Relaxed point defects in CaMg4Te5 (R-3m)

Each is one defect in a periodic cell, named by the atoms that it adds and removes. Nearby atoms may have rearranged, and its site needn't be the most stable one. Unless it was free, the lattice is the bulk crystal's, which may come from another functional.

Ca in place of one Te atom (Ca8Mg28Te34, charge +4), loosely relaxed in r2SCAN+rVV10:
70
Lattice="-8.4913 -7.3536 0 2.1228 -11.0305 0 0 -2.4512 17.388" pbc="T T T"
Te -4.237 -9.766 1.838
Te -0.01 -2.441 1.811
Te 0.018 -9.839 1.92
Te -6.349 -6.101 1.917
Te -2.191 -13.544 1.987
Te -2.081 -6.152 1.958
Te -6.422 -13.565 2.068
Mg -4.379 -12.136 3.335
Mg -2.025 -8.658 3.418
Mg -6.341 -8.568 3.41
Mg -0.072 -4.742 3.417
Mg -0.046 -12.341 3.465
Mg -4.228 -4.99 3.527
Mg -6.332 -16.084 3.592
Te -6.382 -18.685 4.992
Te -2.357 -11.323 5.158
Te -6.449 -11.061 5.209
Te -4.021 -7.56 5.157
Te -2.147 -3.831 5.317
Te -4.358 -15.127 5.709
Te 0.179 -7.705 5.661
Mg -2.148 -13.517 6.946
Mg -6.279 -13.218 6.905
Mg -4.485 -9.824 6.94
Mg -0.104 -2.44 6.902
Mg -1.08 -9.842 6.954
Mg -1.844 -6.12 6.986
Mg -5.208 -6.205 7.105
Ca -6.34 -16.975 7.397
Te 0.108 -11.797 8.588
Te -6.486 -8.209 8.61
Te -4.269 -12.165 8.713
Te 0.116 -4.834 8.736
Te -2.368 -8.355 8.826
Te -1.915 -15.578 8.887
Mg -6.299 -11.066 10.527
Mg -2.11 -10.918 10.459
Mg -4.008 -14.449 10.634
Mg -4.372 -7.299 10.601
Mg -0.238 -7.116 10.604
Mg -1.982 -3.74 10.628
Mg -6.418 -18.529 10.724
Te -4.324 -16.993 11.983
Te -6.365 -13.51 12.026
Te 0.029 -9.634 11.975
Te -1.972 -13.306 12.126
Te -4.277 -9.772 12.101
Te 0.047 -2.492 12.131
Te -2.22 -6.091 12.229
Mg -6.4 -15.869 13.846
Mg -4.241 -12.205 13.831
Mg -2.155 -15.832 13.88
Mg 0.029 -12.215 13.92
Mg -6.325 -8.586 13.885
Mg -2.124 -8.578 13.866
Mg -0.002 -4.938 13.93
Te -6.356 -18.34 15.394
Te -4.252 -14.665 15.418
Te -6.361 -11.048 15.435
Te -2.113 -11.004 15.432
Te -4.274 -7.299 15.42
Te 0.006 -14.682 15.472
Te -0.018 -7.366 15.465
Ca -8.46 -9.778 17.337
Ca -4.236 -9.755 17.336
Ca -4.276 -17.127 17.375
Ca -6.375 -13.521 17.383
Ca -2.116 -13.497 17.38
Ca -0.007 -9.825 17.38
Ca -2.16 -6.134 17.383

Ca in place of one Te atom (Ca8Mg28Te34, charge +3, atomic moments summing to 0.2 μB), relaxed in r2SCAN+rVV10:
70
Lattice="-8.4913 -7.3536 0 2.1228 -11.0305 0 0 -2.4512 17.388" pbc="T T T"
Te -0.002 -2.459 1.841
Te -4.247 -9.769 1.866
Te 0.021 -9.843 1.917
Te -6.342 -6.119 1.928
Te -6.422 -13.566 2.05
Te -2.176 -13.529 1.989
Te -2.096 -6.146 1.971
Mg -4.387 -12.158 3.374
Mg -2.016 -8.657 3.422
Mg -0.016 -12.336 3.507
Mg -6.36 -8.586 3.472
Mg -0.057 -4.776 3.469
Mg -6.335 -16.075 3.592
Mg -4.251 -4.961 3.557
Te -6.375 -18.629 5.053
Te -2.339 -11.312 5.14
Te -6.436 -11.114 5.25
Te -4.006 -7.586 5.153
Te -2.145 -3.809 5.315
Te -4.339 -15.069 5.628
Te 0.151 -7.657 5.598
Mg -1.055 -9.815 6.931
Mg -0.084 -2.41 6.922
Mg -2.157 -13.495 6.962
Mg -6.307 -13.28 7.049
Mg -4.504 -9.809 6.963
Mg -5.265 -6.17 7.03
Mg -1.863 -6.096 7.024
Ca -6.35 -16.827 7.461
Te 0.123 -11.787 8.578
Te -6.484 -8.17 8.596
Te -4.246 -12.118 8.711
Te 0.086 -4.745 8.748
Te -1.925 -15.612 8.86
Te -2.31 -8.365 8.855
Mg -4.199 -14.566 10.489
Mg -6.306 -11.094 10.539
Mg -2.098 -10.938 10.464
Mg -0.063 -7.217 10.491
Mg -4.356 -7.281 10.567
Mg -2 -3.734 10.624
Mg -6.403 -18.465 10.698
Te -4.294 -17.042 12.053
Te -6.376 -13.498 12.094
Te -2.063 -13.378 12.075
Te -4.281 -9.764 12.1
Te 0.014 -9.695 12.057
Te 0.044 -2.46 12.119
Te -2.146 -6.127 12.18
Mg -2.127 -15.858 13.838
Mg -4.237 -12.221 13.82
Mg -0.002 -12.212 13.848
Mg -6.393 -15.89 13.853
Mg -6.337 -8.56 13.867
Mg -2.124 -8.571 13.858
Mg 0.001 -4.933 13.896
Te -6.369 -18.359 15.407
Te -4.245 -14.686 15.422
Te 0.007 -14.682 15.435
Te -6.362 -11.037 15.429
Te -2.123 -11.012 15.429
Te -4.261 -7.307 15.419
Te -0.013 -7.364 15.465
Ca -8.467 -9.789 17.347
Ca -4.242 -9.762 17.341
Ca -4.276 -17.145 17.376
Ca -6.373 -13.521 17.373
Ca -2.115 -13.501 17.37
Ca -0.003 -9.824 17.377
Ca -2.15 -6.126 17.375

Ca in place of one Te atom (Ca8Mg28Te34, charge +1, atomic moments summing to 0.3 μB), relaxed in r2SCAN+rVV10:
70
Lattice="-8.4913 -7.3536 0 2.1228 -11.0305 0 0 -2.4512 17.388" pbc="T T T"
Ca -2.143 -3.68 0.008
Te 0.025 -9.851 1.921
Te -4.245 -9.838 1.93
Te -6.351 -6.137 1.944
Te 0.001 -2.488 1.886
Te -6.419 -13.56 2.004
Te -2.164 -13.533 1.981
Te -2.093 -6.157 1.976
Mg -4.389 -12.299 3.528
Mg -0.005 -12.343 3.537
Mg -2.008 -8.657 3.475
Mg -6.357 -8.644 3.546
Mg -6.346 -16.04 3.609
Mg -4.258 -4.941 3.579
Mg -0.031 -4.851 3.562
Te -6.364 -18.589 5.078
Te -2.281 -11.258 5.155
Te -4.041 -7.551 5.181
Te -6.422 -11.156 5.317
Te -2.136 -3.775 5.324
Te -4.313 -14.899 5.485
Te 0.098 -7.566 5.525
Mg -0.037 -2.39 6.948
Mg -2.162 -13.469 6.985
Mg -4.449 -9.786 6.993
Mg -0.958 -9.801 6.961
Mg -5.425 -6.126 6.978
Mg -1.943 -6.072 7.07
Mg -6.341 -13.387 7.267
Ca -6.343 -16.788 7.472
Te 0.137 -11.866 8.625
Te -4.201 -12.064 8.723
Te -6.462 -8.295 8.654
Te -2.004 -15.657 8.831
Te 0.014 -4.693 8.765
Te -2.244 -8.381 8.866
Mg -4.682 -14.719 10.126
Mg 0.348 -7.339 10.194
Mg -6.316 -10.965 10.466
Mg -2.074 -10.939 10.474
Mg -4.322 -7.24 10.529
Mg -2.057 -3.668 10.593
Mg -6.389 -18.486 10.686
Te -4.3 -17.03 12.035
Te -6.371 -13.385 12.137
Te -2.101 -13.377 12.051
Te -4.269 -9.72 12.107
Te 0.03 -9.671 12.059
Te -2.101 -6.113 12.125
Te 0.038 -2.458 12.159
Mg -6.376 -15.872 13.817
Mg -2.075 -15.875 13.757
Mg -4.222 -12.221 13.786
Mg -0.051 -12.218 13.788
Mg -6.338 -8.536 13.85
Mg -2.123 -8.533 13.813
Mg -0.017 -4.942 13.877
Te -6.377 -18.369 15.413
Te -4.23 -14.707 15.421
Te -6.359 -11.038 15.448
Te -2.128 -11.008 15.442
Te -4.254 -7.317 15.444
Te 0.003 -14.693 15.462
Te -0.015 -7.365 15.476
Ca -4.269 -17.158 17.378
Ca -6.363 -13.52 17.384
Ca -2.128 -13.505 17.377
Ca -8.464 -9.808 17.363
Ca -4.248 -9.8 17.382
Ca 0.005 -9.838 17.38

Mg in place of one Te atom (Ca7Mg29Te34, charge +2), relaxed in r2SCAN+rVV10:
70
Lattice="-8.4913 -7.3536 0 2.1228 -11.0305 0 0 -2.4512 17.388" pbc="T T T"
Ca -4.243 -14.692 0.001
Ca -6.38 -11.037 0.006
Ca -2.118 -11.032 0
Ca 0.002 -7.372 0.002
Ca -2.124 -3.685 0.009
Te -4.243 -9.808 1.918
Te -6.387 -13.492 1.965
Te -2.129 -13.494 1.959
Te 0.017 -9.82 1.962
Te -6.36 -6.112 1.954
Te -2.103 -6.138 1.958
Te -0.001 -2.44 1.953
Mg -4.284 -12.275 3.52
Mg -2.091 -8.612 3.516
Mg -6.36 -8.533 3.518
Mg -6.366 -15.938 3.587
Mg 0.005 -12.277 3.578
Mg -4.229 -4.896 3.577
Mg -0.019 -4.888 3.573
Te -6.369 -10.926 5.246
Te -2.206 -11.094 5.259
Te -4.14 -7.391 5.256
Te -2.112 -3.674 5.318
Te -6.371 -18.331 5.356
Te -4.295 -14.752 5.376
Te 0.049 -7.38 5.391
Mg -4.029 -17.286 6.818
Mg -6.363 -13.23 6.813
Mg -0.211 -9.926 6.818
Mg -2.126 -13.492 6.978
Mg -4.254 -9.801 6.997
Mg -2.1 -6.117 6.987
Mg -0.015 -2.435 6.973
Mg -6.362 -15.935 8.724
Te -2.141 -15.9 8.685
Te -4.299 -12.318 8.688
Te 0.061 -12.2 8.697
Te -2.096 -8.62 8.703
Te -6.414 -8.526 8.679
Te 0.053 -4.96 8.71
Mg -6.345 -11.054 10.414
Mg -2.111 -11.024 10.408
Mg -4.261 -7.372 10.396
Mg -2.107 -3.683 10.386
Mg -6.368 -18.654 10.576
Mg -4.016 -14.585 10.572
Mg -0.221 -7.227 10.569
Te -4.291 -17.14 11.994
Te -6.362 -13.54 12.03
Te 0.058 -9.764 12.008
Te -2.028 -13.417 12.129
Te -4.249 -9.814 12.066
Te -2.227 -6.097 12.128
Te 0.01 -2.566 12.143
Mg -6.366 -15.931 13.799
Mg -4.246 -12.238 13.806
Mg -6.341 -8.599 13.815
Mg -2.136 -8.588 13.807
Mg -2.148 -15.905 13.871
Mg 0.047 -12.244 13.868
Mg -0.004 -4.956 13.871
Te -6.346 -18.378 15.421
Te -4.256 -14.693 15.422
Te -6.36 -11.049 15.434
Te -2.109 -11.021 15.422
Te -0.006 -7.375 15.432
Te -4.258 -7.35 15.433
Te 0.007 -14.709 15.473
Ca -8.475 -9.804 17.385
Ca -4.237 -9.802 17.384

Mg in place of one Te atom (Ca7Mg29Te34, charge +4), loosely relaxed in r2SCAN+rVV10:
70
Lattice="-8.4913 -7.3536 0 2.1228 -11.0305 0 0 -2.4512 17.388" pbc="T T T"
Te -4.224 -9.759 1.846
Te -0.001 -2.444 1.809
Te 0.008 -9.833 1.914
Te -6.328 -6.101 1.926
Te -2.195 -13.552 2.004
Te -2.068 -6.156 1.962
Te -6.419 -13.561 2.062
Mg -4.38 -12.122 3.345
Mg -6.301 -8.583 3.414
Mg -2.024 -8.648 3.439
Mg -0.063 -4.729 3.429
Mg -0.062 -12.331 3.467
Mg -4.2 -5.014 3.526
Mg -6.344 -16.09 3.562
Te -6.36 -18.716 4.964
Te -2.338 -11.325 5.175
Te -6.43 -11.089 5.228
Te -4.025 -7.539 5.199
Te -2.165 -3.827 5.324
Te 0.186 -7.714 5.657
Te -4.478 -15.185 5.8
Mg -2.21 -13.544 6.922
Mg -0.1 -2.446 6.914
Mg -6.301 -13.225 6.968
Mg -4.536 -9.792 6.988
Mg -1.085 -9.779 6.966
Mg -1.884 -6.12 6.997
Mg -6.418 -17.105 7.061
Mg -5.297 -6.197 7.161
Te 0.236 -11.63 8.536
Te -6.513 -8.21 8.6
Te -4.24 -12.141 8.714
Te 0.108 -4.833 8.741
Te -1.892 -15.552 8.861
Te -2.365 -8.343 8.851
Mg -2.078 -10.895 10.445
Mg -6.304 -11.068 10.529
Mg -3.999 -14.463 10.615
Mg -4.392 -7.335 10.602
Mg -0.228 -7.148 10.606
Mg -6.401 -18.451 10.688
Mg -1.984 -3.787 10.666
Te -4.303 -16.993 11.993
Te -6.368 -13.52 12.017
Te 0.026 -9.645 12.03
Te -1.963 -13.296 12.106
Te -4.281 -9.783 12.112
Te 0.049 -2.458 12.105
Te -2.224 -6.113 12.239
Mg -4.232 -12.215 13.832
Mg -6.396 -15.87 13.858
Mg -2.145 -15.835 13.884
Mg 0.036 -12.202 13.904
Mg -6.324 -8.587 13.887
Mg -2.118 -8.59 13.89
Mg 0.004 -4.926 13.912
Te -6.349 -18.345 15.403
Te -4.249 -14.668 15.423
Te -6.358 -11.05 15.434
Te -2.113 -11.015 15.446
Te -4.268 -7.303 15.432
Te 0.012 -14.684 15.461
Te -0.009 -7.353 15.477
Ca -8.457 -9.78 17.337
Ca -4.232 -9.756 17.33
Ca -4.274 -17.13 17.37
Ca -6.369 -13.514 17.382
Ca -2.107 -13.51 17.372
Ca 0.004 -9.823 17.37
Ca -2.152 -6.128 17.384

Mg in place of one Te atom (Ca7Mg29Te34, charge +3, atomic moments summing to 0.3 μB), loosely relaxed in r2SCAN+rVV10:
70
Lattice="-8.4913 -7.3536 0 2.1228 -11.0305 0 0 -2.4512 17.388" pbc="T T T"
Ca -6.382 -11.04 0.002
Ca -2.138 -3.659 0.012
Te -4.249 -9.759 1.871
Te 0.016 -9.835 1.93
Te -6.341 -6.115 1.929
Te -0.001 -2.416 1.908
Te -6.42 -13.536 2.03
Te -2.166 -13.514 1.995
Te -2.089 -6.135 1.962
Mg -4.367 -12.155 3.384
Mg -2.036 -8.64 3.442
Mg -6.341 -8.551 3.521
Mg -0.054 -4.783 3.488
Mg -6.34 -16.039 3.57
Mg -0.02 -12.299 3.562
Mg -4.241 -4.949 3.556
Te -6.368 -18.53 5.169
Te -2.327 -11.256 5.194
Te -4.027 -7.515 5.201
Te -6.416 -11.063 5.255
Te -2.136 -3.775 5.32
Te -4.354 -15.029 5.593
Te 0.128 -7.614 5.568
Mg -0.88 -9.839 6.947
Mg -0.065 -2.444 6.944
Mg -2.15 -13.506 6.966
Mg -6.32 -13.293 6.964
Mg -4.421 -9.821 6.988
Mg -5.476 -6.192 7.038
Mg -1.96 -6.112 7.011
Mg -6.371 -16.806 7.371
Te 0.106 -11.89 8.592
Te -6.465 -8.296 8.614
Te -4.272 -12.22 8.713
Te 0.088 -4.858 8.736
Te -1.949 -15.685 8.815
Te -2.309 -8.446 8.813
Mg -2.094 -10.97 10.446
Mg -4.083 -14.556 10.547
Mg -6.315 -11.065 10.501
Mg -4.352 -7.323 10.535
Mg -0.164 -7.221 10.537
Mg -6.392 -18.443 10.583
Mg -2.011 -3.722 10.567
Te -4.295 -17.055 12.021
Te -6.373 -13.526 12.034
Te 0.033 -9.702 12.029
Te -2.022 -13.375 12.102
Te -4.272 -9.787 12.098
Te 0.038 -2.452 12.094
Te -2.181 -6.107 12.179
Mg -4.243 -12.228 13.818
Mg -6.395 -15.885 13.852
Mg -2.139 -15.859 13.861
Mg 0.027 -12.211 13.862
Mg -6.329 -8.57 13.86
Mg -2.121 -8.566 13.852
Mg -0.006 -4.92 13.873
Te -6.355 -18.355 15.413
Te -4.257 -14.675 15.434
Te -6.366 -11.041 15.427
Te -2.118 -11.01 15.424
Te -4.256 -7.305 15.436
Te 0.008 -14.68 15.458
Te -0.016 -7.346 15.472
Ca -8.46 -9.79 17.348
Ca -4.238 -9.768 17.335
Ca -4.262 -17.135 17.383
Ca -2.122 -13.488 17.375
Ca -0.012 -9.819 17.37

Te in place of one Mg atom (Ca16Mg63Te81, charge +2), relaxed in r2SCAN+rVV10:
160
Lattice="-16.9825 0 0 -8.4913 -14.7073 0 -8.4913 4.9024 17.388" pbc="T T T"
Ca -23.346 -11.033 0.013
Ca -10.617 -11.033 0.012
Ca -19.1 -3.679 0.013
Ca -14.861 -3.679 0.012
Ca -12.736 0.005 0.013
Ca -4.244 0.004 0.012
Ca -16.981 0 0.091
Te -8.492 -9.804 1.949
Te -10.621 -6.133 1.922
Te -6.361 -6.133 1.923
Te -4.247 -2.453 1.95
Te -8.493 -2.443 1.922
Te -23.336 -13.476 1.982
Te -19.106 -13.479 1.953
Te -14.863 -13.478 1.951
Te -10.629 -13.474 1.98
Te -21.223 -9.805 1.952
Te -16.983 -9.805 1.951
Te -12.743 -9.806 1.95
Te -19.102 -6.132 1.953
Te -14.863 -6.132 1.953
Te -16.98 -2.471 1.982
Te -12.735 -2.453 1.952
Mg -8.491 -4.901 3.497
Mg -16.983 -12.252 3.596
Mg -25.472 -12.25 3.602
Mg -21.213 -12.246 3.603
Mg -12.753 -12.248 3.601
Mg -23.341 -8.575 3.577
Mg -19.099 -8.582 3.596
Mg -14.863 -8.584 3.596
Mg -10.625 -8.574 3.573
Mg -21.226 -4.914 3.575
Mg -16.979 -4.922 3.604
Mg -12.736 -4.916 3.575
Mg -19.109 -1.231 3.601
Mg -14.852 -1.23 3.603
Mg -10.603 -1.22 3.575
Mg -6.377 -1.22 3.575
Te -8.492 -7.302 5.242
Te -10.57 -3.703 5.243
Te -6.411 -3.702 5.244
Te -23.358 -11.021 5.32
Te -19.104 -11.032 5.311
Te -14.858 -11.034 5.311
Te -10.601 -11.019 5.315
Te -21.231 -7.351 5.299
Te -16.98 -7.357 5.312
Te -12.73 -7.352 5.3
Te -19.117 -3.675 5.319
Te -14.84 -3.674 5.319
Te -16.981 -0.001 5.315
Te -12.729 -0.015 5.318
Te -8.49 -0.008 5.299
Te -4.247 -0.018 5.317
Mg -25.476 -9.646 6.88
Mg -21.364 -2.532 6.882
Mg -16.981 -2.487 6.945
Mg -12.597 -2.528 6.884
Mg -19.134 1.246 6.941
Mg -14.827 1.242 6.945
Mg -21.219 -9.8 6.995
Mg -16.982 -9.805 7.005
Mg -12.744 -9.803 6.993
Mg -23.358 -6.125 6.975
Mg -19.104 -6.138 6.995
Mg -14.859 -6.137 6.995
Mg -10.606 -6.123 6.975
Mg -8.489 -2.462 6.974
Mg -10.605 1.23 6.994
Mg -6.374 1.229 6.993
Te -25.469 -12.241 8.677
Te -23.363 -8.58 8.677
Te -19.108 -8.576 8.703
Te -14.852 -8.575 8.703
Te -10.603 -8.582 8.678
Te -21.232 -4.892 8.68
Te -16.983 -4.894 8.699
Te -12.731 -4.892 8.681
Te -8.491 -4.903 8.677
Te -19.116 -1.229 8.676
Te -14.844 -1.23 8.675
Te -10.614 -1.236 8.678
Te -6.361 -1.235 8.676
Te -21.218 2.444 8.697
Te -12.744 2.449 8.7
Te -8.49 2.449 8.699
Mg -27.625 -10.979 10.386
Mg -23.321 -10.98 10.386
Mg -19.1 -11.026 10.386
Mg -14.864 -11.027 10.384
Mg -21.228 -7.352 10.387
Mg -16.983 -7.357 10.386
Mg -12.736 -7.353 10.387
Mg -25.473 -7.347 10.385
Mg -23.357 -3.679 10.385
Mg -19.134 -3.724 10.384
Mg -14.833 -3.726 10.386
Mg -10.608 -3.678 10.386
Mg -21.289 0.001 10.387
Te -16.983 0.002 10.378
Mg -12.675 0.003 10.384
Mg -8.49 0.002 10.387
Te -29.726 -9.815 12.095
Te -25.473 -9.81 12.074
Te -21.225 -9.814 12.098
Te -16.983 -9.802 12.097
Te -27.602 -6.129 12.068
Te -23.348 -6.128 12.069
Te -19.093 -6.123 12.099
Te -14.871 -6.124 12.096
Te -16.988 -2.47 12.096
Te -25.475 -2.447 12.071
Te -21.223 -2.446 12.072
Te -12.745 -2.442 12.073
Te -23.346 1.24 12.097
Te -19.125 1.235 12.098
Te -14.843 1.236 12.094
Te -10.621 1.238 12.098
Mg -27.595 -8.565 13.785
Mg -23.351 -8.565 13.787
Mg -19.097 -8.58 13.806
Mg -14.865 -8.581 13.806
Mg -25.473 -4.9 13.779
Mg -21.238 -4.906 13.787
Mg -12.723 -4.904 13.786
Mg -23.361 -1.232 13.785
Mg -19.137 -1.242 13.827
Mg -14.829 -1.243 13.828
Mg -10.604 -1.231 13.787
Mg -16.981 2.488 13.827
Mg -8.491 2.461 13.807
Mg -16.977 -5.047 13.893
Mg -21.356 2.524 13.89
Mg -12.609 2.528 13.893
Te -29.72 -7.353 15.434
Te -21.224 -7.354 15.434
Te -25.472 -7.347 15.424
Te -27.59 -3.678 15.425
Te -23.352 -3.678 15.424
Te -19.093 -3.689 15.419
Te -14.863 -3.69 15.422
Te -25.472 0.004 15.434
Te -21.237 0.016 15.419
Te -16.982 0.001 15.417
Te -12.728 0.017 15.419
Te -19.123 3.679 15.417
Te -14.843 3.678 15.422
Te -16.979 -7.403 15.492
Te -23.393 3.705 15.49
Te -10.567 3.704 15.491
Ca -25.475 -9.797 17.373
Ca -27.592 -6.127 17.385
Ca -23.354 -6.125 17.383
Ca -25.473 -2.454 17.384
Ca -21.232 -2.455 17.373
Ca -16.98 -2.455 17.373
Ca -12.729 -2.454 17.374
Ca -19.109 1.228 17.373
Ca -14.857 1.228 17.375

Te in place of one Ca atom (Ca15Mg64Te81, charge +2), relaxed in r2SCAN+rVV10:
160
Lattice="-16.9825 0 0 -8.4913 -14.7073 0 -8.4913 4.9024 17.388" pbc="T T T"
Ca -19.099 -11.03 -0.001
Ca -14.864 -11.028 -0.001
Ca -10.63 -11.007 0.007
Ca -6.352 -11 0.001
Ca -12.737 -7.354 0.001
Ca -4.246 -7.353 0.001
Ca -8.495 -7.347 0.006
Ca -10.611 -3.679 0.003
Ca -6.376 -3.677 0.004
Ca -2.141 -3.707 0.001
Ca -8.492 0 0.001
Ca -4.283 0.002 0.008
Te -0.002 -0.001 0.001
Te -23.425 -13.524 1.883
Te -10.547 -13.528 1.894
Te -8.494 -9.81 1.949
Te -4.246 -2.451 1.948
Te -16.987 -2.367 1.883
Te -12.743 -2.45 1.945
Te -19.116 -13.476 1.963
Te -14.854 -13.476 1.965
Te -21.227 -9.816 1.964
Te -16.982 -9.807 1.964
Te -12.739 -9.816 1.963
Te -19.094 -6.125 1.963
Te -14.871 -6.125 1.96
Te -10.62 -6.13 1.954
Te -6.368 -6.129 1.954
Te -8.494 -2.449 1.955
Mg -16.981 -12.252 3.609
Mg -25.471 -12.235 3.632
Mg -23.354 -8.571 3.599
Mg -19.099 -8.583 3.609
Mg -14.862 -8.584 3.608
Mg -10.611 -8.57 3.599
Mg -21.238 -4.906 3.599
Mg -12.729 -4.903 3.6
Mg -8.494 -4.903 3.598
Mg -19.126 -1.243 3.633
Mg -14.841 -1.238 3.63
Mg -10.61 -1.234 3.6
Mg -6.375 -1.236 3.6
Mg -21.098 -12.184 3.702
Mg -12.854 -12.19 3.695
Mg -16.979 -5.055 3.703
Te -23.333 -11.048 5.271
Te -10.627 -11.049 5.273
Te -21.219 -7.36 5.309
Te -12.741 -7.359 5.309
Te -8.49 -7.36 5.311
Te -19.083 -3.685 5.271
Te -14.882 -3.684 5.271
Te -10.62 -3.675 5.313
Te -6.363 -3.677 5.312
Te -16.981 -0.002 5.285
Te -12.743 0.02 5.271
Te -8.49 0.004 5.31
Te -4.238 0.017 5.274
Te -19.064 -11.01 5.356
Te -14.891 -11.014 5.353
Te -16.979 -7.403 5.356
Mg -25.473 -9.797 6.991
Mg -21.222 -9.797 7.014
Mg -12.739 -9.797 7.013
Mg -23.35 -6.13 7.001
Mg -19.111 -6.138 7.015
Mg -14.851 -6.135 7.016
Mg -10.615 -6.128 7.003
Mg -21.235 -2.459 6.992
Mg -16.983 -2.456 6.993
Mg -12.732 -2.454 6.995
Mg -8.492 -2.452 7.003
Mg -19.11 1.227 6.991
Mg -14.857 1.227 6.993
Mg -10.604 1.222 7.015
Mg -6.377 1.222 7.014
Mg -16.974 -9.811 7.089
Te -25.475 -12.246 8.659
Te -23.348 -8.588 8.693
Te -19.116 -8.572 8.728
Te -14.85 -8.573 8.73
Te -10.621 -8.592 8.694
Te -21.226 -4.902 8.695
Te -16.983 -4.902 8.695
Te -12.741 -4.902 8.695
Te -8.492 -4.903 8.695
Te -19.116 -1.233 8.66
Te -14.85 -1.233 8.662
Te -10.618 -1.216 8.698
Te -6.363 -1.213 8.697
Te -8.491 2.441 8.731
Te -12.737 2.451 8.695
Te -4.246 2.451 8.695
Mg -16.992 0.006 10.301
Mg -27.589 -11.028 10.377
Mg -23.362 -11.027 10.375
Mg -19.109 -11.031 10.397
Mg -14.856 -11.032 10.399
Mg -25.474 -7.353 10.387
Mg -21.234 -7.351 10.394
Mg -16.983 -7.349 10.397
Mg -12.731 -7.346 10.399
Mg -23.351 -3.677 10.389
Mg -19.115 -3.669 10.374
Mg -14.855 -3.667 10.376
Mg -10.616 -3.675 10.39
Mg -21.227 -0.008 10.377
Mg -12.744 -0.008 10.376
Mg -8.493 -0.009 10.4
Te -16.987 -2.402 12.034
Te -19.076 1.208 12.038
Te -14.902 1.205 12.034
Te -29.728 -9.823 12.116
Te -25.476 -9.809 12.08
Te -21.222 -9.824 12.119
Te -16.985 -9.802 12.105
Te -27.603 -6.127 12.079
Te -23.346 -6.13 12.078
Te -19.085 -6.12 12.118
Te -14.883 -6.119 12.118
Te -25.477 -2.446 12.081
Te -21.225 -2.446 12.081
Te -12.747 -2.445 12.082
Te -23.339 1.244 12.118
Te -10.632 1.244 12.119
Mg -16.987 -4.752 13.689
Mg -21.112 2.385 13.695
Mg -12.868 2.379 13.687
Mg -27.591 -8.569 13.79
Mg -23.356 -8.571 13.79
Mg -19.124 -8.566 13.76
Mg -14.84 -8.561 13.757
Mg -25.473 -4.903 13.793
Mg -21.237 -4.901 13.791
Mg -12.729 -4.899 13.791
Mg -23.356 -1.235 13.791
Mg -19.104 -1.221 13.782
Mg -14.868 -1.221 13.781
Mg -10.612 -1.233 13.791
Mg -16.986 2.447 13.781
Mg -8.495 2.43 13.758
Te -29.72 -7.354 15.442
Te -25.472 -7.356 15.436
Te -21.224 -7.354 15.444
Te -27.598 -3.675 15.436
Te -23.346 -3.675 15.436
Te -19.095 -3.681 15.431
Te -14.872 -3.678 15.427
Te -25.472 0.005 15.441
Te -21.226 0.011 15.427
Te -16.984 0.003 15.427
Te -12.74 0.012 15.427
Te -19.112 3.671 15.425
Te -14.85 3.671 15.427
Te -16.979 -7.437 15.506
Te -23.42 3.723 15.496
Te -10.542 3.72 15.508
Ca -25.471 -2.458 17.385
Ca -23.335 1.201 17.383
Ca -21.192 4.902 17.382
